Relaxed crystal structures

NiCoF6 (C2/m), relaxed in r2SCAN+U:
{"group": "I2/m", "cell": {"a": 7.341, "b": 7.238, "c": 7.197, "beta": 90.91}, "sites": [["Ni", "4f", 0.25, 0.25, 0.75], ["Co", "4e", 0.25, 0.25, 0.25], ["F", "4i", 0.1903, 0, 0.2982], ["F", "4i", 0.8032, 0, 0.3052], ["F", "8j", 0.0073, 0.2944, 0.199], ["F", "8j", 0.2925, 0.1894, -0.0122]]}
